Relaxed crystal structures

Ga2VO4 (P4122), relaxed in r2SCAN+U:
{"group": "P4_122", "cell": {"a": 5.936, "c": 8.278}, "sites": [["V", "4a", 0, 0.2373, 0], ["Ga", "4b", 0.5, 0.2406, 0], ["Ga", "4c", 0.2604, 0.2604, 0.375], ["O", "8d", 0.9951, 0.2662, 0.2559], ["O", "8d", 0.517, 0.2627, 0.2397]]}
